Relaxed surfaces of Fe3Ni (P4/mmm)

Miller indices refer to the conventional cell with roughly a = 4.0 Å, c = 2.9 Å. A slab's termination, or an adsorbate's site, needn't be the most stable one. Unless it was free, the lattice is the bulk crystal's, which may come from another functional.

A (100) slab (9 Fe and 3 Ni atoms, net moment 28.2 μB), relaxed in r2SCAN with the first 4 atoms held:
12
Lattice="2.9109 0 0 0 3.9892 0 0 0 24.1131" pbc="T T F"
Fe 0 0 11.059
Fe 1.455 1.995 11.059
Fe 1.455 0 13.054
Ni 0 1.995 13.054
Fe 0 0 7.091
Fe 1.455 1.995 7.088
Fe 1.455 0 9.056
Ni 0 1.995 9.064
Fe 0 0 15.059
Fe 1.455 1.995 15.053
Ni 0 1.995 16.936
Fe 1.455 0 17.102

A (111) slab (18 Fe and 6 Ni atoms, net moment 56.2 μB), relaxed in r2SCAN with the first 8 atoms held:
24
Lattice="4.9384 0 0 1.7158 4.6307 0 0 0 24.2686" pbc="T T F"
Fe 1.507 1.049 11.121
Fe 3.976 1.049 11.121
Fe 2.365 3.364 11.121
Ni 4.834 3.364 11.121
Ni 3.118 2.17 13.147
Fe 5.587 2.17 13.147
Fe 3.976 4.485 13.147
Fe 6.445 4.485 13.147
Fe 4.008 1.094 7.051
Fe 2.418 3.378 7.051
Fe 4.881 3.397 7.114
Ni 1.542 1.073 7.222
Fe 3.21 2.234 9.095
Fe 5.67 2.244 9.104
Fe 4.075 4.537 9.104
Ni 6.551 4.559 9.073
Ni 1.401 0.975 15.196
Fe 3.877 0.996 15.165
Fe 2.281 3.289 15.165
Fe 4.742 3.3 15.174
Ni 6.41 4.461 17.046
Fe 3.07 2.137 17.155
Fe 5.534 2.155 17.218
Fe 3.944 4.44 17.218

A (101) slab (15 Fe and 5 Ni atoms, net moment 47.1 μB), relaxed in r2SCAN with the first 8 atoms held:
20
Lattice="3.9892 0 0 0 4.9384 0 0 0 24.7215" pbc="T T F"
Ni 1.995 1.82 10.597
Fe 1.995 4.29 10.597
Fe 0 0.209 11.773
Fe 0 2.678 11.773
Fe 1.995 1.067 12.949
Ni 1.995 3.536 12.949
Fe 0 1.925 14.124
Fe 0 4.394 14.124
Fe 0 1.656 7.196
Fe 0 4.074 7.182
Ni 1.995 0.128 8.224
Fe 1.995 2.627 8.214
Fe 0 0.972 9.418
Fe 0 3.435 9.436
Ni 1.995 0.284 15.284
Fe 1.995 2.773 15.278
Fe 0 3.61 16.498
Fe 0 1.116 16.562
Ni 1.995 2.108 17.447
Fe 1.995 4.551 17.617

A (110) slab (12 Fe and 4 Ni atoms, net moment 38.1 μB), relaxed in r2SCAN with the first 8 atoms held:
16
Lattice="2.9109 0 0 0 5.6416 0 0 0 24.0129" pbc="T T F"
Fe 1.455 1.41 9.891
Fe 1.455 4.231 9.891
Fe 0 0 11.301
Ni 0 2.821 11.301
Fe 1.455 1.41 12.712
Fe 1.455 4.231 12.712
Ni 0 0 14.122
Fe 0 2.821 14.122
Fe 1.455 1.515 7.082
Fe 1.455 4.127 7.082
Ni 0 0 8.456
Fe 0 2.821 8.476
Fe 1.455 1.409 15.575
Fe 1.455 4.233 15.575
Ni 0 2.821 16.832
Fe 0 0 16.909

A (211) slab (42 Fe and 14 Ni atoms, net moment 132.2 μB), relaxed in r2SCAN with the first 20 atoms held:
56
Lattice="4.9384 0 0 -1.925 12.3339 0 0 0 24.7876" pbc="T T F"
Fe 1.507 1.006 10.873
Fe 3.976 1.006 10.873
Fe 0.544 7.173 10.873
Fe 3.013 7.173 10.873
Ni 1.402 4.986 11.633
Fe 3.871 4.986 11.633
Fe 0.44 11.153 11.633
Ni 2.909 11.153 11.633
Fe -0.209 2.799 12.394
Fe 2.26 2.799 12.394
Fe -1.172 8.966 12.394
Fe 1.298 8.966 12.394
Fe 0.649 0.612 13.154
Ni 3.118 0.612 13.154
Ni -0.314 6.779 13.154
Fe 2.155 6.779 13.154
Fe 0.544 4.592 13.915
Fe 3.013 4.592 13.915
Fe -0.418 10.759 13.915
Fe 2.051 10.759 13.915
Fe 2.038 11.96 7.123
Ni -0.408 11.914 7.295
Fe 0.499 9.758 7.812
Fe 1.415 3.581 7.905
Fe 2.946 9.781 7.857
Fe 3.85 3.464 8.028
Ni -0.001 1.325 8.53
Fe -1.105 7.562 8.544
Fe 2.435 1.408 8.561
Ni 1.356 7.641 8.702
Fe 2.273 5.449 9.248
Fe -0.201 5.395 9.321
Fe -1.176 11.52 9.391
Fe 1.312 11.541 9.36
Fe 0.581 3.184 10.097
Ni -0.289 9.318 10.085
Fe 2.173 9.359 10.116
Ni 3.003 3.287 10.195
Ni 1.517 2.311 14.593
Fe 3.939 2.414 14.691
Fe 0.422 8.574 14.672
Ni 2.884 8.614 14.703
Fe 1.283 6.391 15.427
Fe 3.771 6.412 15.397
Fe 2.247 0.149 15.54
Fe 4.721 0.204 15.467
Ni 1.239 10.291 16.086
Fe 2.085 4.191 16.226
Fe -1.239 10.37 16.244
Ni -0.417 4.273 16.257
Fe 0.67 2.134 16.76
Fe 3.105 2.017 16.883
Fe -0.351 8.151 16.931
Fe 2.096 8.174 16.976
Ni 3.003 6.018 17.493
Fe 0.557 5.972 17.665

A (311) slab (27 Fe and 9 Ni atoms, net moment 85.6 μB), relaxed in r2SCAN with the first 12 atoms held:
36
Lattice="4.9384 0 0 -0.2091 8.1042 0 0 0 23.3999" pbc="T T F"
Fe 1.507 2.13 10.542
Fe 3.976 2.13 10.542
Ni 1.402 6.182 10.542
Fe 3.871 6.182 10.542
Fe 2.365 0.125 11.7
Ni 4.834 0.125 11.7
Fe 2.26 4.177 11.7
Fe 4.729 4.177 11.7
Fe 0.649 2.172 12.857
Ni 3.118 2.172 12.857
Fe 0.544 6.224 12.857
Fe 3.013 6.224 12.857
Fe 3.975 0.064 7.094
Fe 1.397 4.092 7.148
Ni 1.517 0.063 7.265
Fe 3.832 3.999 7.272
Fe 2.268 6.162 8.13
Ni -0.006 1.996 8.172
Fe 2.432 2.075 8.193
Fe 4.717 6.135 8.172
Fe 0.756 0.061 9.408
Fe 3.25 0.078 9.383
Fe 0.577 4.117 9.372
Ni 3.006 4.233 9.45
Fe 1.479 0.172 14.017
Fe 3.974 0.189 13.992
Ni 1.515 4.121 13.95
Fe 3.943 4.237 14.027
Fe 4.742 2.219 15.228
Fe 2.088 6.279 15.207
Ni 4.526 6.357 15.228
Fe 2.252 2.192 15.27
Ni 3.212 0.186 16.135
Fe 0.688 4.355 16.128
Fe 0.754 0.185 16.306
Fe 3.123 4.261 16.251

A (112) slab (24 Fe and 8 Ni atoms, net moment 76.1 μB), relaxed in r2SCAN with the first 12 atoms held:
32
Lattice="5.6416 0 0 0 6.3483 0 0 0 23.8407" pbc="T T F"
Fe 0 2.669 10.304
Ni 2.821 2.669 10.304
Fe 1.41 4.59 10.95
Fe 4.231 4.59 10.95
Ni 0 0.163 11.597
Fe 2.821 0.163 11.597
Fe 1.41 2.083 12.244
Fe 4.231 2.083 12.244
Fe 0 4.004 12.89
Ni 2.821 4.004 12.89
Fe 1.41 5.925 13.537
Fe 4.231 5.925 13.537
Fe 1.426 5.784 7.18
Fe 4.216 5.784 7.18
Fe 0 1.284 7.792
Ni 2.821 1.304 7.861
Fe 1.409 3.24 8.297
Fe 4.233 3.24 8.297
Ni 0 5.095 8.952
Fe 2.821 5.16 9.024
Fe 1.396 0.736 9.681
Fe 4.246 0.736 9.681
Ni 0 1.482 14.218
Fe 2.821 1.499 14.179
Fe 1.415 3.433 14.808
Fe 4.227 3.433 14.808
Ni 2.821 5.374 15.43
Fe 0 5.294 15.514
Fe 1.461 0.901 16.132
Fe 4.18 0.901 16.132
Ni 0 2.714 16.555
Fe 2.821 3.022 16.646

A (221) slab (54 Fe and 18 Ni atoms, net moment 170.7 μB), relaxed in r2SCAN with the first 28 atoms held:
72
Lattice="5.6416 0 0 0 12.9384 0 0 0 25.5634" pbc="T T F"
Fe 1.41 2.084 10.878
Fe 4.231 2.084 10.878
Fe 1.41 8.554 10.878
Fe 4.231 8.554 10.878
Fe 0 0.16 11.512
Ni 2.821 0.16 11.512
Ni 0 6.629 11.512
Fe 2.821 6.629 11.512
Fe 1.41 4.704 12.147
Fe 4.231 4.704 12.147
Fe 1.41 11.173 12.147
Fe 4.231 11.173 12.147
Fe 0 2.779 12.782
Ni 2.821 2.779 12.782
Ni 0 9.248 12.782
Fe 2.821 9.248 12.782
Fe 1.41 0.854 13.416
Fe 4.231 0.854 13.416
Fe 1.41 7.324 13.416
Fe 4.231 7.324 13.416
Fe 0 5.399 14.051
Ni 2.821 5.399 14.051
Ni 0 11.868 14.051
Fe 2.821 11.868 14.051
Fe 1.41 3.474 14.686
Fe 4.231 3.474 14.686
Fe 1.41 9.943 14.686
Fe 4.231 9.943 14.686
Fe 1.419 0.77 7.168
Fe 4.223 0.77 7.168
Fe 2.821 11.807 7.735
Ni 2.821 5.221 7.844
Fe 0 5.419 7.779
Ni 0 11.81 7.829
Fe 1.404 3.356 8.252
Fe 4.238 3.356 8.252
Fe 1.382 9.825 8.291
Fe 4.259 9.825 8.291
Ni 0 1.448 8.987
Fe 2.821 1.428 8.966
Fe 0 7.862 8.971
Ni 2.821 7.951 9.029
Fe 1.424 5.973 9.601
Fe 4.217 5.973 9.601
Fe 1.423 12.413 9.628
Fe 4.218 12.413 9.628
Ni 0 4.003 10.21
Fe 2.821 3.99 10.223
Ni 2.821 10.429 10.194
Fe 0 10.474 10.235
Fe 2.821 1.568 15.34
Fe 0 8.023 15.328
Ni 0 1.556 15.353
Ni 2.821 8.068 15.37
Fe 1.423 6.084 15.936
Fe 4.218 6.084 15.936
Fe 1.424 12.524 15.962
Fe 4.217 12.524 15.962
Ni 2.821 10.546 16.534
Ni 0 4.111 16.577
Fe 2.821 4.13 16.597
Fe 0 10.634 16.593
Fe 1.404 2.202 17.312
Fe 4.238 2.202 17.312
Fe 1.382 8.672 17.272
Fe 4.259 8.672 17.272
Ni 2.821 0.338 17.719
Ni 0 6.687 17.734
Fe 0 0.14 17.785
Fe 2.821 6.69 17.829
Fe 1.419 4.789 18.395
Fe 4.223 4.789 18.395

A (310) slab (27 Fe and 9 Ni atoms, net moment 85.9 μB), relaxed in r2SCAN with the first 14 atoms held:
36
Lattice="2.9109 0 0 0 12.6151 0 0 0 25.4936" pbc="T T F"
Fe 1.455 5.677 10.855
Fe 1.455 11.984 10.855
Ni 0 3.785 11.485
Fe 0 10.092 11.485
Fe 1.455 1.892 12.116
Fe 1.455 8.2 12.116
Ni 0 0 12.747
Fe 0 6.308 12.747
Fe 1.455 4.415 13.378
Fe 1.455 10.723 13.378
Fe 0 2.523 14.008
Ni 0 8.831 14.008
Fe 1.455 0.631 14.639
Fe 1.455 6.938 14.639
Fe 1.455 10.754 7.168
Fe 0 8.88 7.716
Ni 0 2.552 7.898
Fe 1.455 0.674 8.247
Fe 1.455 6.969 8.346
Fe 0 5.025 8.905
Ni 0 11.416 8.94
Fe 1.455 3.174 9.623
Fe 1.455 9.479 9.596
Fe 0 1.247 10.228
Ni 0 7.555 10.215
Ni 0 5.049 15.281
Fe 0 11.367 15.291
Fe 1.455 3.132 15.901
Fe 1.455 9.465 15.884
Ni 0 1.251 16.497
Fe 0 7.531 16.555
Fe 1.455 5.638 17.23
Fe 1.455 12.01 17.224
Fe 0 3.669 17.726
Ni 0 10.066 17.673
Fe 1.455 8.24 18.321
